Relaxed crystal structures

Ga3VO7 (R3m), relaxed in r2SCAN+U:
{"group": "R3m", "cell": {"a": 8.074, "c": 6.942}, "sites": [["Ga", "9b", 0.1253, 0.8747, 0], ["V", "3a", 0, 0, 0.5939], ["O", "3a", 0, 0, 0.8521], ["O", "9b", 0.2031, 0.7969, 0.7739], ["O", "9b", 0.22, 0.78, 0.1871]]}
